Relaxed point defects in Na2LiGe3S4Se2 (P-1)

Each is one defect in a periodic cell, named by the atoms that it adds and removes. Nearby atoms may have rearranged, and its site needn't be the most stable one. Unless it was free, the lattice is the bulk crystal's, which may come from another functional.

Se in place of one Li atom (Ge18Li5Na12S24Se13, charge +1), loosely relaxed in r2SCAN:
72
Lattice="-0.7456 -5.6322 -10.2447 -10.448 -7.9751 -0.0573 -10.7398 8.1786 -0.0742" pbc="T T T"
Na -14.842 -5.372 -10.315
S -12.626 -11.062 -9.428
S -16.115 -2.971 -9.44
S -9.009 -2.973 -9.405
Se -13.956 0.504 -9.358
Se -17.343 -7.5 -9.286
Se -9.885 -7.341 -9.29
Ge -4.291 -3.787 -9.264
Ge -18.192 -3.562 -9.338
Ge -11.072 -3.565 -9.267
Se -13.006 -8.798 -8.682
Ge -18.591 -5.706 -8.286
Li -16.733 -0.792 -8.274
Li -9.522 -0.743 -8.3
Ge -4.506 -5.959 -8.217
Ge -11.312 -5.726 -8.23
S -13.407 -6.325 -7.923
S -10.218 1.737 -7.864
S -6.562 -6.504 -7.83
Se -8.717 -10.395 -7.725
Se -5.57 -2.53 -7.719
Se -12.389 -2.309 -7.69
Na -7.94 -3.999 -6.879
Na -14.981 -3.848 -6.902
Na -11.579 4.147 -6.924
S -3.402 -5.414 -6.288
S -17.513 -5.245 -6.319
S -10.372 -5.308 -6.201
S -12.049 -9.408 -6.016
S -15.661 -1.279 -5.922
S -8.546 -1.293 -5.87
Ge -18.805 -3.423 -5.792
Ge -4.737 -3.622 -5.729
Ge -11.673 -3.48 -5.693
Na -12.614 -6.76 -5.189
Na -9.331 1.336 -5.195
Na -5.634 -6.827 -5.146
Ge -3.247 -2.022 -4.661
Ge -17.332 -1.866 -4.666
Ge -10.188 -1.903 -4.612
S -10.041 3.975 -4.501
S -6.366 -4.215 -4.437
S -13.328 -4.07 -4.416
S -4.453 -0.154 -4.099
S -18.601 -0.043 -4.103
S -11.525 -0.134 -4.005
Na -14.138 -1.433 -3.587
Na -6.948 -1.533 -3.458
Na -21.134 -1.446 -3.486
Se -2.507 -3.213 -2.669
Se -16.627 -3.062 -2.667
Se -9.466 -3.133 -2.631
S -8.32 0.997 -2.554
S -11.737 -7.175 -2.478
S -15.408 0.943 -2.538
Ge -17.481 0.415 -2.157
Li -12.251 -4.719 -2.115
Ge -3.378 0.257 -2.116
Ge -10.36 0.431 -2.121
Li -8.891 3.465 -2.122
Li -5.383 -4.718 -2.045
Se -7.961 -5.958 -1.078
Ge -3.757 -1.902 -1.084
Ge -17.867 -1.727 -1.095
Se -4.649 2.056 -1.136
S -5.836 -2.451 -0.957
Ge -10.47 -1.717 -1.014
Se -11.649 2.136 -1.049
S -9.489 5.635 -0.932
S -12.576 -2.444 -0.642
Na -6.98 0.176 -0.092
Na -10.73 8.047 -0.084

Se in place of one Li atom (Ge18Li5Na12S24Se13, charge +3), relaxed in r2SCAN:
72
Lattice="-0.7456 -5.6322 -10.2447 -10.448 -7.9751 -0.0573 -10.7398 8.1786 -0.0742" pbc="T T T"
Na -14.996 -5.444 -10.302
S -12.33 -10.981 -9.479
S -16.132 -2.953 -9.463
Ge -4.009 -3.728 -9.388
S -9.085 -3.122 -9.379
Se -13.859 0.574 -9.376
Se -17.315 -7.485 -9.282
Ge -11.161 -3.66 -9.284
Ge -18.202 -3.575 -9.319
Se -10.602 -7.881 -9.055
Se -12.996 -8.874 -8.432
Li -9.569 -0.745 -8.428
Ge -4.361 -5.858 -8.255
Li -16.698 -0.75 -8.31
Ge -11.565 -5.781 -8.153
Ge -18.573 -5.716 -8.248
S -6.449 -6.266 -7.929
Se -4.994 -2.151 -7.835
S -10.196 1.7 -7.844
Se -8.677 -10.389 -7.691
S -13.65 -6.394 -7.747
Se -12.476 -2.4 -7.735
Na -7.995 -3.949 -6.88
Na -15.073 -3.795 -6.883
Na -11.422 4.08 -6.926
S -17.502 -5.259 -6.279
S -3.269 -5.338 -6.325
S -10.462 -5.36 -6.214
S -11.979 -9.361 -6.134
S -15.655 -1.201 -5.953
Ge -4.565 -3.555 -5.751
Ge -18.761 -3.417 -5.758
S -8.597 -1.338 -5.831
Ge -11.746 -3.504 -5.707
Na -5.593 -6.761 -5.17
Na -9.344 1.309 -5.163
Na -12.614 -6.682 -5.087
Ge -17.298 -1.821 -4.68
S -6.295 -4.094 -4.626
Ge -10.255 -1.95 -4.605
Ge -3.168 -1.948 -4.632
S -10.015 4.006 -4.472
S -13.416 -4.065 -4.446
S -4.384 -0.116 -4.099
S -18.584 -0.009 -4.118
S -11.576 -0.176 -3.978
Na -14.168 -1.414 -3.562
Na -6.984 -1.563 -3.46
Na -20.956 -1.42 -3.353
Se -2.346 -3.098 -2.693
Se -16.59 -3.042 -2.69
Se -9.69 -3.243 -2.587
S -15.42 0.988 -2.551
S -11.647 -7.122 -2.451
S -8.399 0.857 -2.479
Li -12.277 -4.629 -2.242
Ge -17.483 0.43 -2.162
Ge -10.453 0.349 -2.074
Ge -3.281 0.297 -2.117
Li -8.89 3.432 -2.139
Li -5.31 -4.82 -1.73
Se -4.488 2.16 -1.172
Se -7.981 -5.97 -1.051
Ge -3.689 -1.853 -1.091
Ge -17.818 -1.729 -1.101
S -5.756 -2.434 -0.979
Ge -10.832 -1.842 -1.044
Se -11.738 2.064 -1.038
S -9.422 5.565 -0.87
S -12.924 -2.48 -0.67
Na -6.821 0.263 -0.182
Na -10.597 7.991 -0.093

Se in place of one Li atom (Ge18Li5Na12S24Se13, charge -1), loosely relaxed in r2SCAN:
72
Lattice="-0.7456 -5.6322 -10.2447 -10.448 -7.9751 -0.0573 -10.7398 8.1786 -0.0742" pbc="T T T"
Na -11.486 2.432 -10.23
S -16.191 -2.9 -9.595
Se -10.109 -7.488 -9.484
S -8.951 -3.09 -9.503
S -12.392 -11.247 -9.409
Se -17.221 -7.437 -9.362
Ge -18.24 -3.552 -9.381
Ge -11.005 -3.841 -9.294
Ge -4.03 -3.74 -9.193
Se -14.062 0.44 -9.197
Li -9.676 -0.917 -8.352
Li -16.761 -0.696 -8.386
S -13.779 -5.757 -8.301
Ge -18.528 -5.717 -8.322
Ge -11.574 -6.032 -8.174
Ge -4.518 -5.883 -8.17
Se -12.21 -2.253 -7.888
S -10.132 1.68 -7.856
S -6.604 -6.393 -7.846
Se -8.741 -10.405 -7.729
Se -5.356 -2.441 -7.676
Se -12.945 -7.892 -7.223
Na -14.953 -3.623 -7.057
Na -7.899 -3.934 -6.972
Na -11.561 4.044 -6.944
S -17.427 -5.2 -6.383
S -10.424 -5.283 -6.288
S -3.42 -5.449 -6.197
S -8.53 -1.344 -5.972
S -15.717 -1.172 -5.968
Ge -11.724 -3.453 -5.851
Ge -18.788 -3.444 -5.807
S -11.829 -9.611 -5.725
Ge -4.672 -3.592 -5.679
Na -5.777 -6.767 -5.194
Na -9.173 1.288 -5.226
Na -12.498 -6.564 -4.852
S -13.439 -4.008 -4.664
Ge -17.332 -1.856 -4.696
Ge -10.215 -1.927 -4.734
Ge -3.169 -2.089 -4.491
S -9.973 3.887 -4.494
S -6.357 -4.141 -4.434
S -11.46 -0.068 -4.202
S -18.682 -0.086 -4.115
S -4.361 -0.209 -3.967
Na -14.01 -1.467 -3.585
Na -6.99 -1.535 -3.48
Na -21.087 -1.584 -3.345
Se -9.504 -3.117 -2.747
Se -16.563 -3.028 -2.709
S -15.504 1.007 -2.687
S -8.271 0.884 -2.601
Se -13.292 4.867 -2.561
S -11.66 -7.276 -2.392
Ge -10.352 0.349 -2.235
Ge -17.536 0.419 -2.198
Li -5.369 -4.693 -2.013
Ge -3.304 0.218 -1.986
Li -8.923 3.233 -1.755
Li -12.203 -4.762 -1.531
Ge -10.757 -1.783 -1.18
Se -11.509 2.136 -1.16
Se -8.056 -5.993 -1.096
S -12.828 -2.361 -1.101
Ge -17.81 -1.735 -1.115
Ge -3.783 -1.919 -0.958
Se -4.515 2.055 -1.035
S -5.882 -2.415 -0.931
S -9.421 5.596 -0.86
Na -14.061 0.283 -0.465
Na -7.08 0.079 -0.1

Se in place of one Li atom (Ge18Li5Na12S24Se13, charge -3), loosely relaxed in r2SCAN:
72
Lattice="-0.7456 -5.6322 -10.2447 -10.448 -7.9751 -0.0573 -10.7398 8.1786 -0.0742" pbc="T T T"
S -16.16 -2.931 -9.615
S -12.419 -11.325 -9.451
S -8.934 -3.075 -9.463
Se -17.223 -7.531 -9.395
Se -10.258 -7.418 -9.369
Ge -18.203 -3.592 -9.423
Ge -11.024 -3.633 -9.356
Se -14.091 0.586 -9.299
Ge -4.089 -3.707 -9.131
Li -5.999 -8.721 -8.646
Ge -18.488 -5.758 -8.378
Ge -11.585 -5.728 -8.282
Li -9.555 -0.896 -8.313
Ge -4.517 -5.839 -8.108
S -13.713 -5.924 -8.034
Se -12.193 -2.127 -7.877
S -10.075 1.583 -7.897
Se -8.813 -10.559 -7.801
S -6.613 -6.382 -7.787
Se -5.351 -2.429 -7.601
Na -14.933 -3.569 -7.134
Na -11.642 3.729 -7.049
Se -12.511 -8.649 -6.866
Na -7.778 -3.965 -6.853
S -17.387 -5.214 -6.441
S -10.507 -5.263 -6.312
S -3.4 -5.495 -6.167
S -15.739 -1.142 -5.993
S -8.486 -1.384 -5.926
S -11.183 -10.081 -5.774
Ge -18.797 -3.489 -5.845
Ge -11.71 -3.38 -5.842
Ge -4.407 -3.429 -5.531
Na -13.044 -6.444 -5.163
Na -9.028 1.223 -5.215
Na -5.734 -6.706 -5.147
Ge -17.363 -1.853 -4.763
S -13.469 -3.828 -4.693
Ge -10.179 -1.912 -4.682
Ge -2.855 -1.599 -4.623
S -6.193 -4.08 -4.383
S -9.866 3.738 -4.434
S -11.415 -0.048 -4.169
S -18.701 -0.114 -4.109
S -4.93 0.415 -3.946
Na -14.047 -1.377 -3.561
Na -6.884 -1.539 -3.416
Na -10.885 6.253 -3.156
Se -16.633 -3.076 -2.767
Se -9.497 -3.106 -2.692
S -11.902 -7.161 -2.607
S -15.482 0.939 -2.607
S -8.263 0.839 -2.529
Se -13.404 4.606 -2.293
Ge -3.585 0.303 -2.217
Ge -17.537 0.377 -2.211
Ge -10.343 0.352 -2.175
Li -5.105 -4.579 -2.09
Li -8.806 3.302 -2.031
Li -12.38 -4.883 -1.489
Ge -10.806 -1.784 -1.152
Se -11.529 2.171 -1.182
Se -8.076 -6.076 -1.1
S -12.877 -2.357 -1.083
Ge -3.81 -1.897 -1.12
Ge -17.832 -1.778 -1.143
Se -4.599 2.09 -0.905
S -9.442 5.547 -0.877
S -5.929 -2.405 -0.835
Na -14.104 0.213 -0.236
Na -0.153 -0.144 -0.055
Na -7.015 0.098 -0.048

Se in place of one Li atom (Ge18Li5Na12S24Se13, charge +2, atomic moments summing to 0.7 μB), relaxed in r2SCAN:
72
Lattice="-0.7456 -5.6322 -10.2447 -10.448 -7.9751 -0.0573 -10.7398 8.1786 -0.0742" pbc="T T T"
Na -14.909 -5.384 -10.318
S -16.125 -2.961 -9.464
S -12.508 -11.048 -9.445
Ge -18.197 -3.569 -9.356
S -9.031 -3.024 -9.392
Se -17.33 -7.505 -9.306
Ge -4.168 -3.775 -9.295
Ge -11.104 -3.583 -9.268
Se -13.944 0.512 -9.348
Se -10.007 -7.462 -9.243
Se -13.036 -8.798 -8.585
Ge -18.578 -5.714 -8.295
Li -16.752 -0.772 -8.299
Li -9.523 -0.744 -8.309
Ge -4.44 -5.927 -8.205
Ge -11.35 -5.745 -8.214
S -13.454 -6.366 -7.88
S -6.526 -6.362 -7.852
S -10.202 1.714 -7.877
Se -8.712 -10.404 -7.733
Se -5.377 -2.403 -7.73
Se -12.418 -2.331 -7.701
Na -7.945 -3.934 -6.864
Na -15.029 -3.807 -6.903
Na -11.532 4.108 -6.935
S -3.363 -5.403 -6.265
S -17.507 -5.253 -6.324
S -10.389 -5.32 -6.203
S -12.054 -9.408 -6.058
S -15.673 -1.242 -5.955
S -8.551 -1.301 -5.852
Ge -18.793 -3.427 -5.802
Ge -4.689 -3.613 -5.717
Ge -11.693 -3.489 -5.7
Na -9.326 1.33 -5.197
Na -5.634 -6.813 -5.144
Na -12.613 -6.736 -5.148
Ge -17.327 -1.856 -4.688
Ge -3.24 -1.988 -4.637
Ge -10.209 -1.914 -4.614
S -6.345 -4.175 -4.46
S -10.032 3.977 -4.508
S -13.35 -4.07 -4.425
S -4.451 -0.135 -4.085
S -18.602 -0.04 -4.12
S -11.547 -0.145 -4.01
Na -14.157 -1.429 -3.597
Na -21.084 -1.447 -3.484
Na -6.977 -1.532 -3.438
Se -2.498 -3.179 -2.663
Se -16.612 -3.069 -2.699
Se -9.535 -3.158 -2.615
S -15.422 0.947 -2.55
S -11.727 -7.181 -2.466
S -8.358 0.95 -2.524
Ge -17.492 0.408 -2.168
Li -8.88 3.467 -2.182
Li -12.229 -4.713 -2.143
Ge -3.368 0.27 -2.101
Ge -10.41 0.415 -2.118
Li -5.357 -4.736 -2.025
Se -7.983 -5.978 -1.084
Ge -3.767 -1.882 -1.064
Ge -17.851 -1.748 -1.117
Se -4.603 2.091 -1.112
Ge -10.554 -1.743 -1.01
Se -11.689 2.113 -1.037
S -5.841 -2.447 -0.931
S -9.466 5.589 -0.937
S -12.661 -2.468 -0.611
Na -6.999 0.155 -0.088
Na -10.668 8.001 -0.114

Se in place of one Li atom (Ge18Li5Na12S24Se13, charge -2, atomic moments summing to 0.7 μB), loosely relaxed in r2SCAN:
72
Lattice="-0.7456 -5.6322 -10.2447 -10.448 -7.9751 -0.0573 -10.7398 8.1786 -0.0742" pbc="T T T"
Na -7.818 -5.567 -10.283
S -16.173 -2.921 -9.608
S -12.439 -11.326 -9.473
S -8.945 -3.076 -9.466
Se -17.213 -7.506 -9.383
Ge -18.225 -3.575 -9.411
Ge -11.046 -3.6 -9.361
Se -10.269 -7.423 -9.347
Ge -4.102 -3.732 -9.192
Se -14.085 0.525 -9.243
Li -6.028 -8.763 -8.584
Ge -18.489 -5.745 -8.363
Ge -11.586 -5.708 -8.294
Li -9.545 -0.889 -8.301
Ge -4.55 -5.858 -8.141
S -13.705 -5.96 -8.011
Se -12.196 -2.107 -7.857
S -10.076 1.584 -7.887
Se -8.846 -10.547 -7.774
S -6.635 -6.392 -7.79
Se -5.404 -2.444 -7.679
Na -14.925 -3.583 -7.123
Na -11.615 3.742 -7.074
Na -7.844 -3.973 -6.879
Se -12.555 -8.644 -6.838
S -17.389 -5.203 -6.423
S -10.502 -5.249 -6.324
S -3.421 -5.454 -6.204
S -15.742 -1.144 -5.988
S -8.488 -1.384 -5.908
Ge -18.794 -3.475 -5.831
Ge -11.716 -3.377 -5.833
S -11.232 -10.12 -5.714
Ge -4.524 -3.471 -5.643
Na -9.054 1.238 -5.217
Na -5.741 -6.73 -5.144
Na -12.94 -6.445 -5.125
S -13.468 -3.845 -4.678
Ge -10.191 -1.905 -4.671
Ge -17.359 -1.844 -4.743
Ge -2.979 -1.742 -4.718
S -6.216 -4.091 -4.39
S -9.866 3.767 -4.418
S -11.424 -0.033 -4.174
S -18.693 -0.091 -4.104
S -4.683 0.048 -3.964
Na -14.049 -1.373 -3.565
Na -6.941 -1.571 -3.388
Na -21.201 -1.626 -3.229
Se -16.614 -3.062 -2.754
Se -9.518 -3.082 -2.665
S -11.833 -7.219 -2.598
S -15.474 0.965 -2.609
S -8.26 0.852 -2.53
Se -13.387 4.822 -2.487
Ge -17.53 0.401 -2.201
Ge -10.354 0.384 -2.186
Li -5.101 -4.588 -2.086
Ge -3.483 0.281 -2.105
Li -8.803 3.323 -2.024
Li -12.327 -4.833 -1.534
Se -11.527 2.225 -1.199
Se -8.087 -6.058 -1.097
S -12.881 -2.336 -1.093
Ge -17.814 -1.757 -1.135
Ge -10.815 -1.747 -1.134
Ge -3.807 -1.882 -1.029
Se -4.596 2.112 -0.996
S -9.421 5.564 -0.866
S -5.913 -2.423 -0.824
Na -14.127 0.191 -0.22
Na -10.826 8.031 -0.106

Se in place of one Ge atom (Ge17Li6Na12S24Se13, charge +2), relaxed in r2SCAN:
72
Lattice="-0.7456 -5.6322 -10.2447 -10.448 -7.9751 -0.0573 -10.7398 8.1786 -0.0742" pbc="T T T"
Na -21.824 -5.383 -10.335
S -12.456 -11.105 -9.477
S -9.03 -3.049 -9.513
S -15.977 -2.507 -9.529
Ge -18.125 -3.317 -9.41
Se -10.289 -7.587 -9.31
Se -17.171 -7.343 -9.306
Ge -11.107 -3.644 -9.341
Se -13.994 0.527 -9.334
Ge -4.064 -3.758 -9.243
Li -13.079 -8.693 -8.82
Li -9.572 -0.723 -8.413
Ge -11.505 -5.788 -8.281
Ge -18.353 -5.529 -8.322
Ge -4.526 -5.909 -8.21
S -6.59 -6.44 -7.86
S -13.59 -6.299 -7.913
S -9.988 1.973 -7.93
Se -5.334 -2.361 -7.769
Se -12.333 -2.292 -7.777
Li -16.931 -0.711 -7.791
Se -8.558 -10.244 -7.662
Na -7.956 -3.906 -7.039
Na -14.801 -3.79 -6.881
Na -0.813 -3.943 -6.831
S -17.307 -5.106 -6.359
S -10.408 -5.357 -6.32
S -3.426 -5.403 -6.254
S -8.56 -1.289 -5.999
Ge -4.738 -3.593 -5.764
Ge -11.662 -3.517 -5.777
S -15.597 -1.229 -5.806
Ge -18.698 -3.391 -5.738
S -11.964 -9.501 -5.592
Na -12.714 -6.792 -5.255
Na -9.17 1.329 -5.259
Na -5.659 -6.781 -5.128
Ge -10.205 -1.898 -4.726
S -6.499 -4.15 -4.631
Ge -17.267 -1.842 -4.561
S -13.316 -4.115 -4.497
Ge -3.269 -2.14 -4.468
S -9.91 3.899 -4.497
S -11.476 -0.077 -4.16
S -18.6 -0.048 -4.047
S -4.451 -0.225 -3.865
Na -7.074 -1.53 -3.564
Na -13.984 -1.441 -3.483
Na -21.077 -1.642 -3.361
Se -9.557 -3.121 -2.71
Se -16.561 -3.017 -2.564
S -8.289 0.884 -2.571
S -11.82 -7.305 -2.461
S -15.448 1.11 -2.491
Se -13.406 4.754 -2.518
Li -5.724 -4.694 -2.418
Li -12.345 -4.48 -2.165
Ge -10.365 0.379 -2.213
Ge -17.483 0.471 -2.118
Se -3.314 -0.035 -1.905
Li -8.818 3.342 -1.883
Se -11.606 2.142 -1.157
Se -7.965 -5.843 -1.088
Ge -10.75 -1.757 -1.142
Se -4.556 1.921 -1.119
S -6.056 -2.45 -1.042
S -12.847 -2.339 -0.995
Ge -17.815 -1.668 -1.032
S -9.426 5.667 -0.795
Ge -4.101 -3.079 -0.501
Na -13.983 0.162 -0.182
Na -7.12 0.059 -0.072

Se in place of one Ge atom (Ge17Li6Na12S24Se13, charge -2), relaxed in r2SCAN:
72
Lattice="-0.7456 -5.6322 -10.2447 -10.448 -7.9751 -0.0573 -10.7398 8.1786 -0.0742" pbc="T T T"
S -12.39 -11.171 -9.586
S -16.159 -2.973 -9.547
Ge -18.221 -3.593 -9.387
S -8.994 -3.042 -9.423
Se -10.29 -7.552 -9.272
Se -17.35 -7.531 -9.327
Ge -11.068 -3.641 -9.301
Se -14.091 0.617 -9.332
Ge -4.037 -3.683 -9.214
Li -13.124 -8.778 -8.583
Li -5.978 -8.694 -8.607
Ge -11.534 -5.77 -8.25
Ge -18.598 -5.735 -8.319
Li -9.658 -0.831 -8.27
Ge -4.444 -5.796 -8.134
S -13.648 -6.169 -7.993
S -10.215 1.712 -7.871
Se -8.73 -10.434 -7.775
Se -12.295 -2.233 -7.777
S -6.54 -6.271 -7.748
Se -5.043 -2.235 -7.571
Na -14.943 -3.768 -7.018
Na -0.846 -3.875 -6.925
Na -7.686 -3.819 -6.865
S -11.881 -9.14 -6.516
S -17.489 -5.244 -6.373
S -10.456 -5.335 -6.288
S -3.247 -5.439 -6.231
S -8.578 -1.325 -5.889
S -15.651 -1.206 -5.931
Ge -11.722 -3.508 -5.762
Ge -18.781 -3.423 -5.837
Ge -4.266 -3.462 -5.613
Na -12.995 -6.9 -5.288
Na -9.281 1.308 -5.187
Na -5.588 -6.707 -5.112
Se -2.448 -2.188 -4.735
Ge -17.312 -1.852 -4.717
S -13.425 -4.088 -4.589
Ge -10.234 -1.954 -4.639
S -9.998 3.964 -4.529
S -6 -3.975 -4.41
S -18.642 -0.077 -4.126
S -11.528 -0.139 -4.078
S -4.957 0.524 -3.965
Na -14.076 -1.569 -3.482
Na -6.85 -1.447 -3.458
Na -21.251 -1.584 -3.334
Se -16.687 -3.115 -2.713
Se -9.5 -3.125 -2.651
S -11.913 -7.291 -2.624
S -15.458 0.888 -2.556
S -8.36 0.898 -2.534
Ge -3.621 0.261 -2.29
Ge -17.53 0.374 -2.181
Se -13.475 4.552 -2.184
Ge -10.408 0.337 -2.123
Li -8.938 3.375 -2.118
Li -12.392 -4.925 -1.79
Li -5.085 -4.68 -1.828
Se -8.046 -6.042 -1.097
Ge -3.894 -1.898 -1.131
Ge -17.894 -1.775 -1.122
Ge -10.778 -1.818 -1.094
Se -11.608 2.131 -1.104
S -12.857 -2.426 -0.958
Se -4.597 2.099 -0.927
S -9.517 5.588 -0.896
S -6.006 -2.401 -0.795
Na -14.092 0.196 -0.172
Na -6.976 0.166 -0.064
Na -0.188 -0.117 -0.038

Se in place of one Ge atom (Ge17Li6Na12S24Se13, charge -4), loosely relaxed in r2SCAN:
72
Lattice="-0.7456 -5.6322 -10.2447 -10.448 -7.9751 -0.0573 -10.7398 8.1786 -0.0742" pbc="T T T"
Na -15.024 -5.549 -10.25
Na -7.775 -5.443 -10.193
Na -11.692 2.224 -10.146
Ge -18.249 -2.892 -9.673
S -16.05 -2.966 -9.468
S -12.445 -11.077 -9.384
Se -17.364 -7.5 -9.335
Se -10.148 -7.464 -9.283
Ge -11.128 -3.625 -9.269
S -9.04 -3.065 -9.324
Ge -4.084 -3.763 -9.242
Li -5.611 -8.564 -9.067
Se -13.774 0.524 -8.852
Ge -18.587 -5.392 -8.532
Li -9.449 -0.589 -8.463
Ge -11.526 -5.79 -8.252
Li -13.054 -8.908 -8.171
Ge -4.386 -5.938 -8.154
S -10.132 1.777 -7.856
S -13.585 -6.324 -7.824
S -6.505 -6.345 -7.728
Se -12.393 -2.291 -7.73
Se -5.316 -2.316 -7.749
Se -8.819 -10.444 -7.621
Na -7.805 -3.911 -6.851
Na -14.96 -3.787 -6.948
Na -11.562 4.121 -6.869
S -17.394 -5.236 -6.452
S -10.396 -5.29 -6.299
S -3.384 -5.251 -6.18
S -11.884 -9.318 -5.948
S -8.547 -1.298 -5.913
Ge -18.675 -3.481 -5.847
S -15.508 -1.228 -5.802
Ge -11.69 -3.472 -5.731
Ge -4.623 -3.428 -5.685
Na -9.164 1.337 -5.285
Na -12.505 -6.734 -5.057
Na -5.591 -6.747 -5.079
Ge -17.231 -1.917 -4.717
Ge -3.08 -1.968 -4.578
Ge -10.196 -1.89 -4.638
S -13.322 -4.103 -4.473
S -9.879 3.921 -4.49
S -6.281 -4.019 -4.393
S -18.601 -0.168 -4.168
S -4.374 -0.034 -4.229
S -11.479 -0.05 -4.094
Na -21.178 -1.566 -3.449
Na -14.06 -1.528 -3.399
Na -6.858 -1.395 -3.445
Se -13.166 4.869 -2.905
Se -16.65 -3.208 -2.717
Se -9.38 -3.001 -2.657
S -15.514 0.905 -2.473
S -8.305 0.975 -2.518
S -11.906 -7.402 -2.305
Ge -17.574 0.302 -2.174
Li -8.906 3.441 -2.226
Ge -3.623 0.168 -2.066
Ge -10.373 0.426 -2.142
Li -4.926 -4.001 -1.947
Li -12.356 -4.896 -1.583
Se -8.36 -6.421 -1.079
Ge -17.838 -1.847 -1.132
Ge -10.678 -1.736 -1.086
Se -4.976 -1.449 -1.071
Se -11.607 2.203 -1.114
Se -4.463 2.283 -1.095
S -12.745 -2.358 -0.949
S -9.465 5.501 -0.894
S -6.948 -3.459 -0.357

Se in place of one Ge atom (Ge17Li6Na12S24Se13, charge -6), relaxed in r2SCAN:
72
Lattice="-0.7456 -5.6322 -10.2447 -10.448 -7.9751 -0.0573 -10.7398 8.1786 -0.0742" pbc="T T T"
Na -7.856 -5.518 -10.144
Se -10.423 -8.67 -9.725
S -12.631 -11.27 -9.59
S -16.074 -3.054 -9.467
Ge -18.18 -3.543 -9.37
Se -17.46 -7.548 -9.269
S -8.929 -2.955 -9.344
Se -14.141 0.603 -9.345
Ge -4.292 -3.732 -9.173
Ge -10.917 -4.048 -8.943
Li -13.034 -8.949 -8.492
Li -6.018 -8.763 -8.543
Ge -18.651 -5.682 -8.329
Li -9.713 -0.876 -8.299
Ge -10.771 -6.619 -7.972
S -13.083 -6.487 -8.038
Ge -4.552 -5.835 -8.047
Se -12.428 -2.238 -7.862
S -10.286 1.793 -7.922
Se -8.64 -10.317 -7.768
S -6.644 -6.385 -7.676
Se -5.23 -2.217 -7.67
Na -0.949 -4.053 -6.99
Na -14.902 -3.808 -7.017
Na -7.728 -3.667 -6.811
S -17.55 -5.192 -6.359
S -10.466 -8.282 -6.168
S -3.333 -5.499 -6.206
S -10.294 -4.814 -6.179
Se -12.331 -9.578 -5.977
S -8.697 -1.087 -5.954
S -15.708 -1.19 -5.932
Ge -18.828 -3.343 -5.81
Ge -11.853 -3.299 -5.823
Na -12.828 -6.772 -5.28
Ge -4.224 -3.242 -5.317
Na -5.618 -6.635 -5.063
Na -9.303 1.422 -5.039
Ge -10.414 -1.721 -4.759
Ge -17.345 -1.796 -4.658
S -13.516 -4.063 -4.628
S -10.091 4.006 -4.615
S -6.184 -3.992 -4.405
S -18.614 0.005 -4.051
S -4.858 0.146 -4.107
S -11.58 0.083 -3.966
Na -14.067 -1.477 -3.57
Na -0.447 -1.805 -3.426
Na -7.024 -1.503 -3.416
Se -9.613 -3.069 -2.965
Se -16.624 -3.003 -2.673
S -11.988 -7.264 -2.597
S -15.404 0.944 -2.5
Se -13.52 4.669 -2.492
S -8.386 0.837 -2.382
Ge -3.679 0.193 -2.299
Li -5.213 -4.537 -2.176
Ge -17.48 0.446 -2.127
Ge -10.467 0.294 -1.952
Li -12.603 -4.926 -1.741
Li -9.09 3.11 -1.307
S -12.986 -2.465 -1.18
Ge -10.833 -2.027 -1.186
Se -7.981 -5.929 -1.096
Ge -3.898 -1.938 -1.15
Ge -17.928 -1.714 -1.107
Se -4.788 1.964 -0.989
Se -11.582 2.095 -0.989
S -9.559 5.649 -1.001
S -5.996 -2.463 -0.764
Na -0.299 -0.143 -0.073
Na -13.738 0.152 -0.086

Se in place of one Ge atom (Ge17Li6Na12S24Se13, charge +1, atomic moments summing to 0.6 μB), relaxed in r2SCAN:
72
Lattice="-0.7456 -5.6322 -10.2447 -10.448 -7.9751 -0.0573 -10.7398 8.1786 -0.0742" pbc="T T T"
Na -11.157 -13.546 -10.277
S -15.95 -2.533 -9.562
S -12.511 -11.092 -9.457
S -9.033 -3.035 -9.489
Ge -18.092 -3.322 -9.439
Se -10.272 -7.583 -9.288
Se -17.178 -7.359 -9.329
Ge -11.098 -3.654 -9.298
Ge -4.178 -3.631 -9.297
Se -14.011 0.528 -9.311
Li -13.08 -8.703 -8.794
Ge -18.351 -5.531 -8.356
Li -9.565 -0.719 -8.42
Ge -4.57 -5.833 -8.297
Ge -11.494 -5.8 -8.248
S -9.988 1.971 -7.963
S -6.622 -6.41 -7.893
S -13.58 -6.306 -7.885
Li -16.893 -0.671 -7.863
Se -8.544 -10.248 -7.706
Se -12.328 -2.301 -7.739
Se -5.345 -2.318 -7.656
Na -7.935 -3.909 -7.018
Na -0.838 -3.948 -6.881
Na -14.8 -3.794 -6.88
S -17.317 -5.106 -6.385
S -10.408 -5.365 -6.281
S -3.438 -5.424 -6.332
S -8.581 -1.295 -5.984
Ge -18.707 -3.384 -5.771
S -15.604 -1.227 -5.845
Ge -4.709 -3.618 -5.748
Ge -11.672 -3.532 -5.729
S -11.942 -9.532 -5.609
Na -9.189 1.332 -5.269
Na -12.7 -6.826 -5.194
Na -5.643 -6.785 -5.169
Ge -10.206 -1.907 -4.687
S -6.474 -4.178 -4.605
Ge -17.282 -1.826 -4.6
S -13.341 -4.132 -4.48
Ge -3.226 -2.208 -4.458
S -9.919 3.909 -4.53
S -11.476 -0.081 -4.123
S -18.607 -0.03 -4.077
S -4.398 -0.321 -3.851
Na -7.041 -1.529 -3.562
Na -13.996 -1.478 -3.479
Na -21.105 -1.614 -3.366
Se -9.492 -3.099 -2.69
Se -16.582 -3.007 -2.613
S -8.283 0.911 -2.581
Se -13.448 4.565 -2.559
S -11.784 -7.31 -2.473
S -15.431 1.054 -2.514
Li -5.653 -4.705 -2.412
Ge -10.343 0.366 -2.182
Ge -17.479 0.461 -2.148
Li -12.646 -4.697 -1.948
Se -3.277 -0.109 -1.924
Li -8.802 3.335 -1.844
Se -7.93 -5.841 -1.115
Ge -10.726 -1.776 -1.125
Ge -17.823 -1.674 -1.058
Se -11.592 2.123 -1.118
S -6.028 -2.445 -1.027
S -12.824 -2.332 -0.987
Se -4.686 2.362 -0.994
S -9.432 5.659 -0.812
Ge -4.049 -3.058 -0.547
Na -13.958 0.167 -0.176
Na -6.949 0.221 -0.147
